Relaxed structures: Cmcm YGe(010) on P-3m1 Ta2C(01-11)

3 cells of YGe(010) on 3 of Ta2C(01-11), with [101] along [1-213]; the film is strained by +3.9% and −0.4% in the plane and −0.3% along its normal. The learned potential PET-MAD placed the film on the substrate, for up to three pairs of terminations. DFT then relaxed up to 6 Å on each side of the interface, with the rest of the substrate held and the rest of the film rigid, and the same atoms of each slab alone.

The interface (15 C, 18 Ge, 30 Ta and 18 Y atoms), relaxed in r2SCAN+rVV10:
81
Lattice="-1.5513 5.6192 0 -9.3079 0 0 0 0 40.32" pbc="T T F"
C -9.307 5.227 7.337
C -6.204 5.227 7.337
C -3.102 5.227 7.337
Ta -9.306 1.061 7.379
Ta -6.203 1.061 7.379
Ta -3.1 1.061 7.379
Ta -7.757 3.74 7.638
Ta -4.654 3.74 7.638
Ta -1.552 3.74 7.638
Ta -9.308 5.383 9.64
Ta -6.205 5.383 9.64
Ta -3.103 5.383 9.64
C -7.757 3.861 9.757
C -4.654 3.861 9.757
C -1.551 3.861 9.757
Ta -9.309 2.329 9.936
Ta -6.207 2.329 9.936
Ta -3.104 2.329 9.936
Ta -7.757 4.098 11.941
Ta -4.654 4.098 11.941
Ta -1.551 4.098 11.941
C -9.308 2.57 12.129
C -6.205 2.57 12.129
C -3.103 2.57 12.129
Ta -7.757 1.042 12.317
Ta -4.654 1.042 12.317
Ta -1.551 1.042 12.317
Ta -9.308 2.798 14.311
Ta -6.2 2.798 14.319
Ta -3.109 2.802 14.321
C -7.755 1.264 14.48
C -4.649 1.268 14.525
C -1.556 1.279 14.517
Ta -7.75 5.36 14.639
Ta -4.656 5.363 14.618
Ta -1.565 5.378 14.656
Ta -7.721 1.374 16.632
Ta -4.67 1.403 16.731
Ta -1.599 1.476 16.713
C -4.646 5.537 16.736
Ta -9.296 4.063 16.917
C -7.718 5.469 16.893
C -1.547 5.605 16.892
Ta -6.141 4.013 16.973
Ta -3.075 4.103 16.986
Ge -3.155 0.005 18.87
Ge -6.864 2.268 18.988
Ge -1.276 3.275 19.042
Y -9.462 0.582 19.391
Y -7.634 5.095 19.48
Y -4.035 2.776 19.633
Y -6.801 1.939 21.942
Y -1.083 3.642 21.934
Y -3.181 0.019 21.988
Ge -0.282 0.855 22.468
Ge -3.964 2.822 22.549
Ge -7.591 4.725 22.506
Ge -2.137 1.87 24.333
Ge -5.756 3.743 24.333
Ge -9.376 5.616 24.333
Y -4.982 0.933 24.893
Y -8.601 2.806 24.893
Y -2.913 4.679 24.893
Y -2.138 1.868 27.281
Y -5.758 3.741 27.281
Y -9.378 5.614 27.281
Ge -4.981 0.931 27.843
Ge -8.6 2.804 27.843
Ge -2.912 4.678 27.843
Ge -6.794 1.872 29.606
Ge -1.106 3.745 29.606
Ge -4.726 5.618 29.606
Y -0.33 0.933 30.218
Y -3.95 2.806 30.218
Y -7.57 4.679 30.218
Y -6.798 1.872 32.797
Y -1.11 3.745 32.797
Y -4.73 5.618 32.797
Ge -0.334 0.936 33.027
Ge -3.954 2.81 33.027
Ge -7.573 4.683 33.027

The strained slab of Cmcm YGe(010) alone (18 Ge and 18 Y atoms), relaxed in r2SCAN+rVV10:
36
Lattice="-1.5513 5.6192 0 -9.3079 0 0 0 0 28" pbc="T T F"
Ge -3.165 0 7.011
Ge -6.785 1.873 7.012
Ge -1.096 3.747 7.012
Y -0.321 0.936 7.256
Y -3.941 2.808 7.258
Y -7.561 4.681 7.257
Y -6.782 1.87 9.845
Y -1.094 3.742 9.844
Y -4.713 5.617 9.844
Ge -0.319 0.933 10.446
Ge -3.939 2.807 10.444
Ge -7.558 4.68 10.446
Ge -2.127 1.87 12.248
Ge -5.746 3.743 12.248
Ge -9.366 5.616 12.248
Y -4.972 0.932 12.807
Y -8.591 2.805 12.807
Y -2.903 4.679 12.807
Y -2.128 1.868 15.196
Y -5.748 3.741 15.196
Y -9.368 5.614 15.196
Ge -4.971 0.931 15.757
Ge -8.59 2.804 15.757
Ge -2.902 4.677 15.757
Ge -6.784 1.871 17.52
Ge -1.096 3.744 17.52
Ge -4.716 5.618 17.52
Y -0.32 0.932 18.133
Y -3.94 2.805 18.133
Y -7.56 4.679 18.133
Y -6.788 1.872 20.711
Y -1.1 3.745 20.711
Y -4.72 5.618 20.711
Ge -0.324 0.936 20.942
Ge -3.944 2.809 20.942
Ge -7.563 4.683 20.942

The interface (15 C, 18 Ge, 30 Ta and 18 Y atoms), relaxed in r2SCAN+rVV10:
81
Lattice="-1.5513 5.6192 0 -9.3079 0 0 0 0 40.32" pbc="T T F"
Ta -9.306 1.061 7.407
Ta -6.203 1.061 7.407
Ta -3.1 1.061 7.407
C -9.307 5.227 7.364
C -6.204 5.227 7.364
C -3.102 5.227 7.364
Ta -7.757 3.74 7.666
Ta -4.654 3.74 7.666
Ta -1.552 3.74 7.666
Ta -9.308 5.383 9.668
Ta -6.205 5.383 9.668
Ta -3.103 5.383 9.668
C -7.757 3.861 9.785
C -4.654 3.861 9.785
C -1.551 3.861 9.785
Ta -9.309 2.329 9.964
Ta -6.207 2.329 9.964
Ta -3.104 2.329 9.964
Ta -7.757 4.098 11.969
Ta -4.654 4.098 11.969
Ta -1.551 4.098 11.969
C -9.308 2.57 12.157
C -6.205 2.57 12.157
C -3.103 2.57 12.157
Ta -7.757 1.042 12.345
Ta -4.654 1.042 12.345
Ta -1.551 1.042 12.345
Ta -9.311 2.794 14.342
Ta -6.215 2.812 14.312
Ta -3.095 2.819 14.354
C -7.772 1.261 14.53
C -4.649 1.273 14.509
C -1.549 1.27 14.53
Ta -7.772 5.367 14.611
Ta -1.573 5.338 14.716
Ta -4.637 5.376 14.707
Ta -4.7 1.478 16.637
Ta -7.755 1.436 16.688
Ta -1.541 1.404 16.697
C -7.755 5.558 16.719
Ta -6.189 4.093 16.902
Ta -9.255 4.058 17.006
C -1.55 5.516 16.96
C -4.66 5.591 16.962
Ta -3.156 4.03 17.214
Ge -6.145 0.094 18.795
Ge -0.958 2.631 19.029
Y -3.323 0.86 19.401
Y -10.671 5.544 19.495
Y -6.776 2.864 19.552
Ge -3.847 3.808 20.072
Ge -2.188 3.004 21.833
Ge -5.842 4.84 21.815
Ge -7.882 1.165 21.892
Y -8.676 3.956 22.325
Y -4.993 2.019 22.41
Y -1.438 0.176 22.452
Y -7.845 1.107 24.787
Y -2.157 2.98 24.787
Y -5.777 4.853 24.787
Ge -1.38 0.17 25.348
Ge -5 2.043 25.348
Ge -8.619 3.916 25.348
Ge -3.19 1.109 27.163
Ge -6.81 2.982 27.163
Ge -10.429 4.855 27.163
Y -6.035 0.171 27.722
Y -9.655 2.044 27.722
Y -3.967 3.917 27.722
Y -3.194 1.108 30.107
Y -6.813 2.981 30.107
Y -10.433 4.854 30.107
Ge -6.036 0.173 30.674
Ge -9.656 2.046 30.674
Ge -3.968 3.919 30.674
Ge -7.846 1.113 32.546
Ge -2.158 2.986 32.546
Ge -5.778 4.859 32.546
Y -1.385 0.177 32.948
Y -5.005 2.05 32.948
Y -8.624 3.923 32.948

The strained slab of Cmcm YGe(010) alone (18 Ge and 18 Y atoms), relaxed in r2SCAN+rVV10:
36
Lattice="-1.5513 5.6192 0 -9.3079 0 0 0 0 26.88" pbc="T T F"
Y -3.221 1.13 6.735
Y -6.841 3.003 6.736
Y -10.46 4.877 6.736
Ge -6.064 0.194 7.11
Ge -9.685 2.068 7.111
Ge -3.996 3.94 7.112
Ge -7.877 1.13 9.037
Ge -2.189 3.003 9.036
Ge -5.807 4.875 9.037
Y -1.412 0.194 9.58
Y -5.032 2.066 9.58
Y -8.651 3.939 9.579
Y -7.877 1.129 11.972
Y -2.189 3.001 11.972
Y -5.809 4.875 11.972
Ge -1.412 0.192 12.533
Ge -5.031 2.065 12.533
Ge -8.651 3.938 12.533
Ge -3.222 1.131 14.347
Ge -6.841 3.004 14.347
Ge -10.461 4.877 14.347
Y -6.067 0.193 14.907
Y -9.687 2.066 14.907
Y -3.998 3.939 14.907
Y -3.225 1.13 17.291
Y -6.845 3.003 17.291
Y -10.465 4.876 17.291
Ge -6.068 0.195 17.859
Ge -9.688 2.068 17.859
Ge -3.999 3.941 17.859
Ge -7.878 1.135 19.731
Ge -2.19 3.008 19.731
Ge -5.81 4.881 19.731
Y -1.417 0.199 20.133
Y -5.036 2.072 20.133
Y -8.656 3.945 20.133
